Relaxed structures from a DFT study of InMe3 adsorbed on α-quartz SiO2(0001) with 9.7 geminal silanols per nm²

They can include metastable forms and reference structures, such as a clean host or a free molecule. Learned potentials proposed many of the starting structures, and made any amorphous part.

A slab (C3H37InO84Si35), relaxed in r2SCAN+rVV10 with the first 56 atoms held:
160
Lattice="12.8783 0 0 -6.4392 11.153 0 0 0 30" pbc="T T F"
O 4.898 0.035 5
H 0.004 0.703 5.009
O 0.299 1.628 5
H 8.283 2.296 5.009
O 8.578 3.221 5
H 3.683 3.89 5.009
O 3.978 4.815 5
H -0.916 5.483 5.009
O -0.621 6.408 5
H 7.363 7.076 5.009
O 7.658 8.001 5
H 2.764 8.669 5.009
O 3.058 9.595 5
H -1.836 10.263 5.009
H 6.634 0.006 5.192
H 2.035 1.599 5.192
H 10.314 3.192 5.192
H 5.714 4.786 5.192
H 1.115 6.379 5.192
H -3.485 7.972 5.192
H 4.794 9.565 5.192
O 7.541 0.274 5.441
O 2.942 1.867 5.441
O -1.658 3.46 5.441
O 6.621 5.053 5.441
O 2.022 6.647 5.441
O -2.578 8.24 5.441
O 5.701 9.833 5.441
Si 4.106 0.968 6.098
Si -0.493 2.562 6.098
Si 7.786 4.155 6.098
Si 3.187 5.748 6.098
Si -1.413 7.341 6.098
Si 6.866 8.935 6.098
Si 2.267 10.528 6.098
O 9.677 0.513 6.697
O 5.077 2.107 6.697
O 0.478 3.7 6.697
O 8.757 5.293 6.697
O 4.157 6.887 6.697
O -0.442 8.48 6.697
O -5.042 10.073 6.697
O -0.869 1.538 7.291
O 7.41 3.131 7.291
O 2.81 4.724 7.291
O -1.789 6.317 7.291
O 6.49 7.911 7.291
O 1.891 9.504 7.291
O -2.709 11.097 7.291
Si 10.744 0.739 7.89
Si 6.144 2.333 7.89
Si 1.545 3.926 7.89
Si -3.054 5.519 7.89
Si 5.224 7.113 7.89
Si 0.625 8.706 7.89
Si -3.974 10.299 7.89
O 6.617 0.914 8.483
O 2.024 2.512 8.495
O 10.313 4.095 8.462
O 5.689 5.691 8.488
O 1.1 7.295 8.504
O -3.508 8.875 8.482
O 4.777 10.471 8.481
O 10.05 1.567 9.087
O 5.466 3.165 9.1
O 0.861 4.766 9.089
O 9.151 6.346 9.1
O 4.542 7.945 9.095
O -0.061 9.551 9.092
O -4.638 11.139 9.101
Si 1.755 1.479 9.709
Si 10.008 3.067 9.669
Si 5.415 4.66 9.702
Si 0.824 6.253 9.71
Si -3.776 7.843 9.696
Si 4.502 9.44 9.694
Si -0.089 11.044 9.704
O 8.545 3.305 10.302
O 4.915 0.134 10.407
O 0.29 1.679 10.364
O 3.96 4.857 10.375
O -0.631 6.463 10.381
O 7.641 8.034 10.357
O 3.052 9.647 10.371
O 7.501 0.127 10.815
O 2.886 1.722 10.843
O -1.751 3.283 10.812
O 6.547 4.902 10.832
O 1.96 6.469 10.843
O -2.635 8.09 10.816
O 5.647 9.675 10.809
Si 7.867 4.218 11.449
Si 4.188 1.052 11.525
Si -0.444 2.612 11.461
Si 3.248 5.765 11.51
Si -1.34 7.406 11.489
Si 6.938 8.977 11.467
Si 2.351 10.589 11.485
O 0.599 3.739 11.946
O 9.865 0.524 11.991
O 8.935 5.311 11.96
O -0.269 8.497 11.999
O -4.855 10.06 11.959
O 5.223 2.148 12.098
O 4.314 6.844 12.051
O 7.473 3.337 12.74
O 3.713 0.188 12.806
O -0.86 1.788 12.787
O 2.78 4.891 12.79
O -1.803 6.582 12.799
O 6.482 8.156 12.78
O 1.898 9.758 12.793
Si 10.775 0.879 13.285
Si 6.248 2.461 13.32
Si 1.461 4.092 13.265
Si -3.053 5.669 13.269
Si 5.255 7.245 13.309
Si 0.653 8.852 13.287
Si -3.977 10.43 13.271
O 6.974 1.177 13.979
H 1.653 1.864 14.023
O -2.307 4.421 13.981
O 6.042 6.025 14.021
O 1.393 7.61 14.005
O -3.259 9.195 14.022
O 5.088 10.78 13.984
O 1.981 2.794 14.094
O 1.493 0.191 14.227
H 6.551 0.315 14.179
H 10.17 3.553 14.181
O 0.567 5.061 14.229
H 0.973 6.743 14.189
H -3.66 8.318 14.188
H 4.68 9.912 14.187
H -5.894 11.106 14.235
H 8.908 1.557 14.308
O 9.859 1.769 14.303
H -0.384 4.85 14.267
H 5.664 5.158 14.273
H 7.934 6.358 14.267
O 8.891 6.556 14.273
O 4.349 8.162 14.316
H -1.215 9.573 14.317
O -0.261 9.76 14.298
O 5.516 3.418 14.421
H 3.401 7.946 14.357
H 4.939 3.006 15.083
H 4.164 0.997 15.281
H 3.4 5.315 15.263
C 4.081 1.38 16.303
C 3.263 5.039 16.311
In 2.561 2.975 16.44
H 5.081 1.637 16.662
H -0.16 3.107 16.692
H 2.54 5.728 16.748
H 0.344 1.408 16.803
H 4.222 5.172 16.817
H 3.721 0.551 16.916
C 0.58 2.426 17.115
H 0.498 2.475 18.202

A slab (C3H37InO84Si35), relaxed in r2SCAN+rVV10 with the first 56 atoms held:
160
Lattice="12.8783 0 0 -6.4392 11.153 0 0 0 30" pbc="T T F"
O 4.898 0.035 5
H 0.004 0.703 5.009
O 0.299 1.628 5
H 8.283 2.296 5.009
O 8.578 3.221 5
H 3.683 3.89 5.009
O 3.978 4.815 5
H -0.916 5.483 5.009
O -0.621 6.408 5
H 7.363 7.076 5.009
O 7.658 8.001 5
H 2.764 8.669 5.009
O 3.058 9.595 5
H -1.836 10.263 5.009
H 6.634 0.006 5.192
H 2.035 1.599 5.192
H 10.314 3.192 5.192
H 5.714 4.786 5.192
H 1.115 6.379 5.192
H -3.485 7.972 5.192
H 4.794 9.565 5.192
O 7.541 0.274 5.441
O 2.942 1.867 5.441
O -1.658 3.46 5.441
O 6.621 5.053 5.441
O 2.022 6.647 5.441
O -2.578 8.24 5.441
O 5.701 9.833 5.441
Si 4.106 0.968 6.098
Si -0.493 2.562 6.098
Si 7.786 4.155 6.098
Si 3.187 5.748 6.098
Si -1.413 7.341 6.098
Si 6.866 8.935 6.098
Si 2.267 10.528 6.098
O 9.677 0.513 6.697
O 5.077 2.107 6.697
O 0.478 3.7 6.697
O 8.757 5.293 6.697
O 4.157 6.887 6.697
O -0.442 8.48 6.697
O -5.042 10.073 6.697
O -0.869 1.538 7.291
O 7.41 3.131 7.291
O 2.81 4.724 7.291
O -1.789 6.317 7.291
O 6.49 7.911 7.291
O 1.891 9.504 7.291
O -2.709 11.097 7.291
Si 10.744 0.739 7.89
Si 6.144 2.333 7.89
Si 1.545 3.926 7.89
Si -3.054 5.519 7.89
Si 5.224 7.113 7.89
Si 0.625 8.706 7.89
Si -3.974 10.299 7.89
O 6.609 0.911 8.489
O 2.02 2.515 8.505
O 10.291 4.095 8.482
O 5.696 5.692 8.481
O 1.099 7.287 8.483
O -3.495 8.885 8.495
O 4.795 10.468 8.462
O 10.07 1.566 9.099
O 5.462 3.165 9.095
O 0.859 4.771 9.092
O 9.161 6.359 9.101
O 4.53 7.941 9.087
O -0.053 9.538 9.1
O -4.658 11.139 9.089
Si 1.744 1.473 9.71
Si 10.022 3.063 9.696
Si 5.421 4.66 9.693
Si 0.831 6.264 9.704
Si -3.764 7.852 9.709
Si 4.489 9.441 9.669
Si -0.105 11.033 9.702
O 3.026 9.679 10.302
O 4.88 0.077 10.375
O 0.289 1.683 10.381
O 8.56 3.254 10.357
O 3.971 4.867 10.371
O -0.604 6.507 10.407
O 7.649 8.052 10.363
O 7.466 0.121 10.832
O 2.88 1.689 10.843
O -1.716 3.309 10.816
O 6.566 4.895 10.809
O 1.981 6.5 10.815
O -2.633 8.095 10.843
O 5.608 9.656 10.812
Si 2.347 10.591 11.45
Si 4.168 0.984 11.51
Si -0.42 2.626 11.489
Si 7.858 4.197 11.467
Si 3.271 5.808 11.485
Si -1.332 7.424 11.525
Si 6.915 8.985 11.461
O -4.92 10.112 11.946
O 9.854 0.531 11.961
O 0.65 3.717 11.999
O 8.944 5.28 11.959
O 4.345 6.896 11.991
O 5.234 2.063 12.051
O -0.296 8.521 12.098
O 1.954 9.71 12.74
O 3.7 0.111 12.791
O -0.883 1.801 12.799
O 7.401 3.376 12.779
O 2.818 4.978 12.793
O -1.807 6.56 12.806
O 6.499 8.16 12.787
Si 10.745 0.889 13.269
Si 6.174 2.465 13.309
Si 1.573 4.072 13.287
Si -3.058 5.649 13.271
Si 5.256 7.252 13.285
Si 0.729 8.834 13.32
Si -4.058 10.464 13.265
O 6.962 1.245 14.02
O 2.312 2.829 14.005
O -2.339 4.414 14.022
O 6.008 5.999 13.984
O 1.455 7.55 13.979
H -3.867 8.236 14.022
O 5.052 10.793 13.98
O -3.539 9.166 14.094
O 1.487 0.28 14.23
H 1.892 1.963 14.189
H 10.139 3.537 14.188
H 5.6 5.132 14.187
H 7.904 6.326 14.235
O 8.852 6.563 14.227
H 1.032 6.688 14.18
H 4.65 9.925 14.181
H 0.536 0.07 14.267
H 6.585 0.377 14.272
H 8.854 1.578 14.268
O 9.811 1.776 14.273
O 5.269 3.381 14.316
H -0.295 4.793 14.318
O 0.658 4.98 14.298
H 3.388 7.93 14.307
O 4.339 8.142 14.303
H 4.32 3.166 14.356
O -0.003 9.792 14.421
H -0.58 9.38 15.082
H 4.324 0.528 15.269
H -1.35 7.366 15.276
C 4.181 0.252 16.317
C -1.432 7.747 16.299
In -2.956 9.339 16.441
H 3.453 0.939 16.748
H -0.433 8.004 16.658
H 7.2 9.458 16.699
H 5.135 0.387 16.829
H 7.714 7.761 16.802
H -1.791 6.917 16.91
C -4.933 8.78 17.118
H -5.012 8.823 18.205

A slab (C3H37InO84Si35), relaxed in r2SCAN+rVV10 with the first 56 atoms held:
160
Lattice="12.8783 0 0 -6.4392 11.153 0 0 0 30" pbc="T T F"
O 4.898 0.035 5
H 0.004 0.703 5.009
O 0.299 1.628 5
H 8.283 2.296 5.009
O 8.578 3.221 5
H 3.683 3.89 5.009
O 3.978 4.815 5
H -0.916 5.483 5.009
O -0.621 6.408 5
H 7.363 7.076 5.009
O 7.658 8.001 5
H 2.764 8.669 5.009
O 3.058 9.595 5
H -1.836 10.263 5.009
H 6.634 0.006 5.192
H 2.035 1.599 5.192
H 10.314 3.192 5.192
H 5.714 4.786 5.192
H 1.115 6.379 5.192
H -3.485 7.972 5.192
H 4.794 9.565 5.192
O 7.541 0.274 5.441
O 2.942 1.867 5.441
O -1.658 3.46 5.441
O 6.621 5.053 5.441
O 2.022 6.647 5.441
O -2.578 8.24 5.441
O 5.701 9.833 5.441
Si 4.106 0.968 6.098
Si -0.493 2.562 6.098
Si 7.786 4.155 6.098
Si 3.187 5.748 6.098
Si -1.413 7.341 6.098
Si 6.866 8.935 6.098
Si 2.267 10.528 6.098
O 9.677 0.513 6.697
O 5.077 2.107 6.697
O 0.478 3.7 6.697
O 8.757 5.293 6.697
O 4.157 6.887 6.697
O -0.442 8.48 6.697
O -5.042 10.073 6.697
O -0.869 1.538 7.291
O 7.41 3.131 7.291
O 2.81 4.724 7.291
O -1.789 6.317 7.291
O 6.49 7.911 7.291
O 1.891 9.504 7.291
O -2.709 11.097 7.291
Si 10.744 0.739 7.89
Si 6.144 2.333 7.89
Si 1.545 3.926 7.89
Si -3.054 5.519 7.89
Si 5.224 7.113 7.89
Si 0.625 8.706 7.89
Si -3.974 10.299 7.89
O 6.615 0.913 8.486
O 2.02 2.507 8.484
O 10.296 4.096 8.48
O 5.697 5.694 8.488
O 1.099 7.287 8.486
O -3.501 8.88 8.488
O 4.776 10.471 8.482
O 10.066 1.573 9.096
O 5.468 3.168 9.097
O 0.867 4.763 9.095
O 9.15 6.35 9.097
O 4.538 7.945 9.092
O -0.051 9.543 9.097
O -4.652 11.137 9.094
Si 1.753 1.478 9.699
Si 10.025 3.069 9.696
Si 5.429 4.663 9.702
Si 0.83 6.257 9.702
Si -3.772 7.844 9.698
Si 4.498 9.439 9.694
Si -0.089 11.037 9.703
O 4.901 0.093 10.385
O 0.303 1.69 10.379
O 8.575 3.28 10.374
O 3.979 4.871 10.381
O -0.62 6.473 10.38
O 7.643 8.036 10.355
O 3.049 9.651 10.372
O 7.495 0.126 10.819
O 2.898 1.717 10.815
O -1.71 3.308 10.813
O 6.572 4.898 10.821
O 1.975 6.493 10.82
O -2.637 8.081 10.824
O 5.643 9.67 10.812
Si 4.188 1.032 11.493
Si -0.409 2.637 11.481
Si 7.87 4.218 11.488
Si 3.272 5.812 11.491
Si -1.334 7.407 11.492
Si 6.941 8.98 11.463
Si 2.35 10.593 11.487
O -4.855 10.078 11.94
O 9.868 0.528 11.991
O 5.252 2.117 12.022
O 0.65 3.742 11.983
O 8.936 5.313 11.997
O 4.341 6.905 11.999
O -0.274 8.51 12.002
O 3.714 0.192 12.792
O -0.853 1.806 12.796
O 7.424 3.383 12.797
O 2.819 4.982 12.802
O -1.779 6.569 12.8
O 6.509 8.168 12.79
O 1.899 9.763 12.797
Si -3.952 10.402 13.242
Si 10.784 0.889 13.28
Si 6.181 2.48 13.303
Si 1.561 4.087 13.28
Si -3.026 5.663 13.29
Si 5.26 7.265 13.288
Si 0.65 8.859 13.29
O 6.934 1.232 14.005
O 2.295 2.814 13.968
O -2.282 4.409 13.99
O 5.998 6.017 14.002
O 1.397 7.603 13.984
O -3.211 9.168 13.966
O 5.119 10.79 13.962
H -5.917 11.072 14.138
H 6.513 0.383 14.247
H 1.825 2.005 14.221
H 10.186 3.549 14.206
H 5.591 5.15 14.199
H 0.982 6.743 14.193
H -3.626 8.31 14.197
H 4.713 9.924 14.177
O 1.484 0.083 14.258
H 8.905 1.563 14.303
O 9.86 1.757 14.308
O 5.274 3.392 14.314
H -0.305 4.766 14.319
O 0.647 4.973 14.304
H 7.986 6.364 14.332
O 8.939 6.559 14.309
H 3.392 7.987 14.296
O 4.346 8.18 14.291
H -1.206 9.568 14.34
O -0.252 9.755 14.315
H 4.329 3.173 14.357
H 4.157 0.772 15.412
H 6.848 8.929 16.113
H -0.461 1.47 16.351
C 3.978 0.479 16.452
H 0.879 2.616 16.576
In 1.855 0.025 16.695
H -4.449 8.412 16.733
H -1.826 10.774 16.675
C 0.449 1.675 16.921
C 7.611 9.12 16.874
H 4.289 1.315 17.08
H 7.154 8.926 17.845
H 0.154 1.806 17.964

A slab (C3H37InO84Si35), relaxed in r2SCAN+rVV10 with the first 56 atoms held:
160
Lattice="12.8783 0 0 -6.4392 11.153 0 0 0 30" pbc="T T F"
O 4.898 0.035 5
H 0.004 0.703 5.009
O 0.299 1.628 5
H 8.283 2.296 5.009
O 8.578 3.221 5
H 3.683 3.89 5.009
O 3.978 4.815 5
H -0.916 5.483 5.009
O -0.621 6.408 5
H 7.363 7.076 5.009
O 7.658 8.001 5
H 2.764 8.669 5.009
O 3.058 9.595 5
H -1.836 10.263 5.009
H 6.634 0.006 5.192
H 2.035 1.599 5.192
H 10.314 3.192 5.192
H 5.714 4.786 5.192
H 1.115 6.379 5.192
H -3.485 7.972 5.192
H 4.794 9.565 5.192
O 7.541 0.274 5.441
O 2.942 1.867 5.441
O -1.658 3.46 5.441
O 6.621 5.053 5.441
O 2.022 6.647 5.441
O -2.578 8.24 5.441
O 5.701 9.833 5.441
Si 4.106 0.968 6.098
Si -0.493 2.562 6.098
Si 7.786 4.155 6.098
Si 3.187 5.748 6.098
Si -1.413 7.341 6.098
Si 6.866 8.935 6.098
Si 2.267 10.528 6.098
O 9.677 0.513 6.697
O 5.077 2.107 6.697
O 0.478 3.7 6.697
O 8.757 5.293 6.697
O 4.157 6.887 6.697
O -0.442 8.48 6.697
O -5.042 10.073 6.697
O -0.869 1.538 7.291
O 7.41 3.131 7.291
O 2.81 4.724 7.291
O -1.789 6.317 7.291
O 6.49 7.911 7.291
O 1.891 9.504 7.291
O -2.709 11.097 7.291
Si 10.744 0.739 7.89
Si 6.144 2.333 7.89
Si 1.545 3.926 7.89
Si -3.054 5.519 7.89
Si 5.224 7.113 7.89
Si 0.625 8.706 7.89
Si -3.974 10.299 7.89
O 6.609 0.911 8.489
O 2.02 2.515 8.505
O 10.291 4.095 8.482
O 5.696 5.692 8.481
O 1.099 7.287 8.483
O -3.494 8.885 8.495
O 4.795 10.468 8.462
O 10.07 1.566 9.099
O 5.462 3.165 9.095
O 0.859 4.771 9.092
O 9.16 6.359 9.101
O 4.53 7.941 9.087
O -0.053 9.538 9.1
O -4.658 11.139 9.089
Si 1.744 1.473 9.71
Si 10.022 3.063 9.696
Si 5.421 4.66 9.693
Si 0.83 6.264 9.704
Si -3.764 7.852 9.708
Si 4.489 9.441 9.669
Si -0.105 11.033 9.702
O 3.026 9.679 10.301
O 4.879 0.077 10.375
O 0.289 1.683 10.38
O 8.56 3.254 10.356
O 3.971 4.866 10.371
O -0.605 6.507 10.406
O 7.649 8.052 10.363
O 7.466 0.121 10.832
O 2.879 1.688 10.844
O -1.716 3.309 10.816
O 6.566 4.895 10.809
O 1.981 6.5 10.815
O -2.634 8.095 10.844
O 5.608 9.656 10.812
Si 2.347 10.591 11.449
Si 4.168 0.984 11.51
Si -0.421 2.626 11.489
Si 7.857 4.197 11.467
Si 3.27 5.808 11.485
Si -1.332 7.424 11.525
Si 6.915 8.985 11.461
O -4.921 10.112 11.947
O 9.854 0.531 11.96
O 0.65 3.716 11.999
O 8.943 5.279 11.959
O 4.345 6.896 11.991
O 5.234 2.062 12.051
O -0.297 8.521 12.099
O 1.955 9.708 12.739
O 3.7 0.109 12.791
O -0.884 1.801 12.798
O 7.401 3.376 12.779
O 2.818 4.977 12.792
O -1.807 6.559 12.805
O 6.499 8.159 12.787
Si 10.745 0.888 13.269
Si 6.174 2.464 13.309
Si 1.573 4.072 13.287
Si -3.058 5.648 13.27
Si 5.256 7.251 13.285
Si 0.73 8.833 13.32
Si -4.058 10.463 13.266
O 6.962 1.244 14.02
O 2.313 2.828 14.004
O -2.339 4.413 14.021
O 6.008 5.998 13.984
O 1.456 7.549 13.978
H -3.867 8.235 14.021
O 5.052 10.793 13.98
O -3.539 9.164 14.094
O 1.488 0.279 14.231
H 1.893 1.962 14.189
H 10.138 3.536 14.188
H 5.6 5.131 14.186
H 7.904 6.325 14.235
O 8.852 6.562 14.227
H 1.033 6.687 14.18
H 4.65 9.924 14.181
H 0.536 0.069 14.268
H 6.585 0.377 14.273
H 8.854 1.577 14.267
O 9.811 1.775 14.274
O 5.269 3.381 14.316
H -0.295 4.792 14.318
O 0.659 4.979 14.298
H 3.388 7.929 14.307
O 4.339 8.141 14.303
H 4.32 3.166 14.356
O -0.001 9.791 14.421
H -0.578 9.379 15.082
H 4.322 0.524 15.268
H -1.348 7.363 15.267
C 4.185 0.245 16.316
C -1.429 7.74 16.291
In -2.952 9.333 16.439
H -0.429 7.996 16.65
H 7.205 9.453 16.707
H 5.143 0.379 16.823
H 3.461 0.932 16.754
H 7.718 7.756 16.808
H -1.788 6.908 16.9
C -4.927 8.774 17.122
H -5.002 8.818 18.21

The free adsorbate (C3H9In), relaxed in r2SCAN+rVV10:
13
C3H9In
In -0.009 0.007 0.003
C 0.606 2.073 -0.24
H -0.198 2.769 -0.007
H 0.926 2.243 -1.27
H 1.459 2.289 0.406
C 1.443 -1.58 -0.277
H 2.464 -1.213 -0.175
H 1.331 -1.996 -1.28
H 1.28 -2.389 0.436
C -2.057 -0.486 0.52
H -2.155 -0.506 1.608
H -2.754 0.259 0.136
H -2.336 -1.469 0.141
